Relaxed structures: R3c BiAlO3(11-20) on P3221 SiO2(10-10)

2 cells of BiAlO3(11-20) on 3 of SiO2(10-10), with [1-10-1] along [0001]; the film is strained by +0.0% and −3.8% in the plane and +1.7% along its normal. The learned potential PET-MAD placed the film on the substrate, for up to three pairs of terminations. DFT then relaxed up to 6 Å on each side of the interface, with the rest of the substrate held and the rest of the film rigid, and the same atoms of each slab alone.

The interface (28 Al, 28 Bi, 174 O and 45 Si atoms), relaxed in r2SCAN+rVV10:
275
Lattice="0 5.3827 0 -14.622 0 0 0 0 53.76" pbc="T T F"
O -10.149 4.505 6.65
O -5.275 4.505 6.65
O -0.401 4.505 6.65
Si -9.779 3.753 7.901
Si -4.905 3.753 7.901
Si -0.031 3.753 7.901
O -10.487 2.419 8.443
O -5.613 2.419 8.443
O -0.739 2.419 8.443
O -13.547 4.196 8.997
O -8.673 4.196 8.997
O -3.799 4.196 8.997
O -12.494 1.178 9.587
O -7.62 1.178 9.587
O -2.746 1.178 9.587
Si -11.027 1.794 9.833
Si -6.153 1.794 9.833
Si -1.279 1.794 9.833
Si -13.462 5.38 10.109
Si -8.588 5.38 10.109
Si -3.714 5.38 10.109
O -10.067 0.599 10.339
O -5.193 0.599 10.339
O -0.319 0.599 10.339
O -11.06 2.972 10.935
O -6.186 2.972 10.935
O -1.312 2.972 10.935
O -12.926 4.76 11.492
O -8.052 4.76 11.492
O -3.178 4.76 11.492
Si -12.003 3.579 12.095
Si -7.129 3.579 12.095
Si -2.255 3.579 12.095
O -12.946 2.396 12.66
O -8.072 2.396 12.66
O -3.198 2.396 12.66
O -11.078 4.193 13.26
O -6.204 4.193 13.26
O -1.33 4.193 13.26
O -10.093 1.19 13.829
O -5.219 1.19 13.829
O -0.345 1.19 13.829
Si -13.49 1.794 14.055
Si -8.616 1.794 14.055
Si -3.742 1.794 14.055
Si -11.053 0 14.355
Si -6.179 0 14.355
Si -1.305 0 14.355
O -12.53 0.604 14.58
O -7.656 0.604 14.58
O -2.782 0.604 14.58
O -13.515 2.984 15.149
O -8.641 2.984 15.149
O -3.767 2.984 15.149
O -10.51 4.779 15.747
O -5.636 4.779 15.747
O -0.762 4.779 15.747
Si -14.449 3.588 16.315
Si -9.575 3.588 16.315
Si -4.701 3.588 16.315
O -10.51 2.398 16.883
O -5.636 2.398 16.883
O -0.762 2.398 16.883
O -13.515 4.193 17.481
O -8.641 4.193 17.481
O -3.767 4.193 17.481
O -12.53 1.19 18.05
O -7.656 1.19 18.05
O -2.782 1.19 18.05
Si -11.053 1.794 18.276
Si -6.179 1.794 18.276
Si -1.305 1.794 18.276
Si -13.49 0 18.576
Si -8.616 0 18.576
Si -3.742 0 18.576
O -10.093 0.604 18.802
O -5.219 0.604 18.802
O -0.345 0.604 18.802
O -11.078 2.984 19.37
O -6.204 2.984 19.37
O -1.33 2.984 19.37
O -12.947 4.779 19.968
O -8.073 4.779 19.968
O -3.199 4.779 19.968
Si -12.012 3.588 20.536
Si -7.138 3.588 20.536
Si -2.264 3.588 20.536
O -12.947 2.398 21.104
O -8.073 2.398 21.104
O -3.199 2.398 21.104
O -11.078 4.193 21.702
O -6.204 4.193 21.702
O -1.33 4.193 21.702
O -10.093 1.19 22.271
O -5.219 1.19 22.271
O -0.345 1.19 22.271
Si -13.49 1.794 22.497
Si -8.616 1.794 22.497
Si -3.742 1.794 22.497
Si -11.055 0.013 22.764
Si -1.292 0.004 22.783
Si -6.153 5.367 22.823
O -12.54 0.578 22.983
O -7.642 0.603 23.009
O -2.769 0.6 23.02
O -3.837 2.951 23.585
O -13.52 2.866 23.691
O -8.683 2.906 23.726
O -0.569 4.83 24.103
O -10.421 4.862 24.116
O -5.618 4.731 24.214
Si -4.723 3.508 24.82
Si -14.336 3.685 24.805
Si -9.399 3.867 24.824
O -5.626 2.4 25.567
O -0.753 2.863 25.713
O -8.382 4.763 25.736
O -3.545 3.968 25.825
O -13.221 4.192 25.846
O -1.923 0.627 25.945
O -10.363 3.115 25.88
O -11.777 0.905 26.008
Si -0.995 1.658 26.722
Si -3.039 5.156 26.742
Si -12.873 0.031 26.806
Si -10.912 1.98 26.841
O -4.194 0.863 26.994
Si -8.329 0.159 27.147
O -14.203 0.933 27.096
Si -5.476 1.926 27.182
O -6.974 1.055 27.331
O -9.557 1.247 27.425
O -5.343 3.434 27.87
O -11.867 2.336 28.1
O -2.233 4.689 28.114
O -1.615 2.035 28.194
O -12.372 4.981 28.281
O -8.551 4.572 28.426
O -5.206 1.404 29.006
O -14.265 3.203 29.326
Al -1.566 3.487 29.355
Al -12.415 3.57 29.402
Bi -3.233 0.85 29.736
Bi -14.316 1.037 29.691
Al -5.217 3.189 29.657
Bi -6.986 0.716 29.921
Bi -10.721 0.995 29.89
O -7.053 3.002 29.891
O -3.346 3.133 29.901
O -10.595 3.348 29.9
Al -8.783 3.489 29.86
O -12.584 1.825 30.885
O -1.349 4.539 30.943
O -5.36 4.707 30.899
O -8.922 1.843 30.955
O -1.315 1.838 30.973
O -12.672 4.576 30.997
O -8.715 4.571 31.276
O -5.196 2.132 31.403
O -3.322 0.434 32.135
O -10.7 0.477 32.163
Bi -6.794 3.422 32.337
Bi -3.212 3.497 32.271
Bi -14.258 3.614 32.264
Al -12.493 0.612 32.424
Al -1.5 0.639 32.412
Bi -10.579 3.58 32.44
Al -8.835 0.65 32.46
Al -5.127 0.633 32.464
O -14.307 0.472 32.568
O -6.995 0.643 32.573
O -5.048 4.429 33.569
O -1.744 1.898 33.746
O -9.072 1.968 33.74
O -12.356 4.502 33.652
O -1.654 4.579 33.702
O -12.358 1.809 33.842
O -9.087 4.689 33.844
O -5.013 1.724 33.977
O -14.315 3.171 34.879
O -7.004 3.171 34.879
Bi -14.193 0.88 35.131
Bi -10.538 0.88 35.114
Bi -6.882 0.88 35.131
Bi -3.227 0.88 35.114
Al -12.471 3.338 35.121
Al -8.816 3.337 35.124
Al -5.16 3.338 35.121
Al -1.505 3.337 35.124
O -10.66 3.168 35.366
O -3.349 3.168 35.366
O -8.696 1.784 36.355
O -1.385 1.784 36.355
O -12.702 4.636 36.448
O -5.391 4.636 36.448
O -12.701 1.944 36.515
O -5.39 1.944 36.515
O -8.698 4.477 36.611
O -1.387 4.477 36.611
O -10.66 0.48 37.599
O -3.349 0.48 37.599
Al -12.471 0.646 37.844
Al -8.816 0.647 37.841
Al -5.16 0.646 37.844
Al -1.505 0.647 37.841
Bi -14.193 3.571 37.835
Bi -6.882 3.571 37.835
Bi -10.537 3.571 37.851
Bi -3.226 3.571 37.851
O -14.316 0.477 38.086
O -7.005 0.477 38.086
O -12.351 4.476 39.075
O -5.04 4.476 39.075
O -9.047 1.945 39.169
O -1.736 1.945 39.169
O -9.046 4.635 39.235
O -1.735 4.635 39.235
O -12.353 1.786 39.331
O -5.042 1.786 39.331
O -14.315 3.171 40.319
O -7.004 3.171 40.319
Bi -14.193 0.88 40.571
Bi -10.538 0.88 40.555
Bi -6.882 0.88 40.571
Bi -3.227 0.88 40.555
Al -12.471 3.338 40.562
Al -8.816 3.337 40.564
Al -5.16 3.338 40.562
Al -1.505 3.337 40.564
O -10.66 3.168 40.806
O -3.349 3.168 40.806
O -8.696 1.784 41.795
O -1.385 1.784 41.795
O -12.746 4.66 41.851
O -5.435 4.66 41.851
O -12.717 1.967 41.976
O -5.406 1.967 41.976
O -8.689 4.47 42.078
O -1.378 4.47 42.078
O -10.656 0.492 43.019
O -3.345 0.492 43.019
Bi -14.159 3.579 43.238
Bi -6.848 3.579 43.238
Al -12.467 0.682 43.322
Al -8.83 0.671 43.293
Al -5.156 0.682 43.322
Al -1.519 0.671 43.293
Bi -10.505 3.557 43.292
Bi -3.194 3.557 43.292
O -14.334 0.475 43.553
O -7.023 0.475 43.553
O -12.347 4.494 44.4
O -5.036 4.494 44.4
O -9.053 2.03 44.507
O -1.742 2.03 44.507
O -12.384 1.813 44.834
O -5.073 1.813 44.834
O -9.07 4.644 44.835
O -1.759 4.644 44.835
Al -8.851 3.161 45.942
Al -1.54 3.161 45.942
Bi -14.248 0.873 46.02
Bi -6.936 0.873 46.02
O -14.252 3.252 46.03
O -6.941 3.252 46.03
Al -12.459 3.696 46.002
Al -5.148 3.696 46.002
Bi -10.623 0.914 46.179
Bi -3.312 0.914 46.179
O -10.761 3.17 46.37
O -3.45 3.17 46.37
O -12.561 5.2 47.035
O -5.25 5.2 47.035
O -8.751 1.766 47.126
O -1.44 1.766 47.126

The strained slab of R3c BiAlO3(11-20) alone (28 Al, 28 Bi and 84 O atoms), relaxed in r2SCAN+rVV10:
140
Lattice="0 5.3827 0 -14.622 0 0 0 0 32" pbc="T T F"
O -12.381 4.71 6.638
O -8.938 4.721 6.727
O -5.056 1.629 6.79
O -1.494 5.085 6.943
Bi -10.657 0.262 7.427
O -14.373 3.083 7.426
O -7.002 3.093 7.524
Bi -14.307 0.773 7.613
Bi -6.892 0.847 7.735
Bi -3.283 0.767 7.905
O -3.251 3.136 7.877
Al -5.171 3.084 7.955
Al -12.625 3.509 7.988
Al -8.735 3.454 8.021
Al -1.437 3.534 7.954
O -10.708 3.57 8.209
O -1.325 1.726 8.991
O -5.372 4.599 9.034
O -8.644 1.874 9.052
O -13.014 4.793 9.218
O -5.419 1.929 9.35
O -12.726 2.126 9.264
O -1.352 4.429 9.519
O -8.583 4.527 9.456
O -10.701 0.424 10.216
O -3.346 0.49 10.301
Al -12.511 0.738 10.514
Al -8.837 0.703 10.502
Al -5.163 0.663 10.63
Al -1.481 0.665 10.573
Bi -10.556 3.587 10.638
Bi -6.909 3.579 10.616
Bi -14.162 3.524 10.678
Bi -3.214 3.56 10.698
O -6.985 0.469 10.891
O -14.338 0.589 10.978
O -12.356 4.472 11.825
O -4.988 4.496 11.834
O -9.051 1.925 11.913
O -1.795 1.993 11.89
O -9.075 4.641 12.021
O -1.8 4.67 12.046
O -12.325 1.795 12.08
O -5.01 1.802 12.103
O -14.317 3.17 13.091
O -7.006 3.17 13.091
Bi -14.194 0.879 13.343
Bi -10.539 0.879 13.327
Bi -6.883 0.879 13.343
Bi -3.228 0.879 13.327
Al -12.472 3.337 13.333
Al -8.817 3.336 13.336
Al -5.161 3.337 13.333
Al -1.506 3.336 13.336
O -10.661 3.167 13.578
O -3.35 3.167 13.578
O -8.697 1.783 14.567
O -1.386 1.783 14.567
O -12.703 1.943 14.727
O -5.392 1.943 14.727
O -12.704 4.635 14.661
O -5.393 4.635 14.661
O -8.699 4.476 14.823
O -1.388 4.476 14.823
O -10.661 0.479 15.811
O -3.35 0.479 15.811
Bi -14.195 3.57 16.047
Bi -6.884 3.57 16.047
Al -12.472 0.645 16.056
Al -8.817 0.646 16.054
Al -5.161 0.645 16.056
Al -1.506 0.646 16.054
Bi -10.539 3.57 16.063
Bi -3.228 3.57 16.063
O -14.317 0.476 16.298
O -7.006 0.476 16.298
O -12.352 4.475 17.287
O -5.041 4.475 17.287
O -9.048 1.944 17.381
O -1.737 1.944 17.381
O -9.047 4.634 17.448
O -1.736 4.634 17.448
O -12.355 1.785 17.543
O -5.044 1.785 17.543
O -14.317 3.17 18.532
O -7.006 3.17 18.532
Bi -14.194 0.879 18.783
Bi -10.539 0.879 18.767
Bi -6.883 0.879 18.783
Bi -3.228 0.879 18.767
Al -12.472 3.337 18.774
Al -8.817 3.336 18.776
Al -5.161 3.337 18.774
Al -1.506 3.336 18.776
O -10.661 3.167 19.018
O -3.35 3.167 19.018
O -8.697 1.783 20.007
O -1.386 1.783 20.007
O -12.747 4.659 20.064
O -5.436 4.659 20.064
O -12.718 1.966 20.188
O -5.407 1.966 20.188
O -8.691 4.469 20.29
O -1.38 4.469 20.29
O -10.657 0.491 21.231
O -3.346 0.491 21.231
Bi -14.161 3.578 21.45
Bi -6.85 3.578 21.45
Al -12.468 0.681 21.534
Al -8.832 0.67 21.506
Al -5.157 0.681 21.534
Al -1.521 0.67 21.506
Bi -10.507 3.556 21.505
Bi -3.196 3.556 21.505
O -14.336 0.474 21.765
O -7.025 0.474 21.765
O -12.348 4.493 22.613
O -5.037 4.493 22.613
O -9.054 2.029 22.719
O -1.743 2.029 22.719
O -12.385 1.812 23.046
O -5.074 1.812 23.046
O -9.072 4.644 23.047
O -1.76 4.644 23.047
Bi -14.249 0.872 24.232
Bi -6.938 0.872 24.232
Al -8.852 3.16 24.154
Al -1.541 3.16 24.154
O -14.253 3.251 24.243
O -6.942 3.251 24.243
Al -12.461 3.695 24.214
Al -5.149 3.695 24.214
Bi -10.624 0.913 24.391
Bi -3.313 0.913 24.391
O -10.763 3.169 24.582
O -3.452 3.169 24.582
O -12.562 5.199 25.247
O -5.251 5.199 25.247
O -8.753 1.765 25.338
O -1.442 1.765 25.338
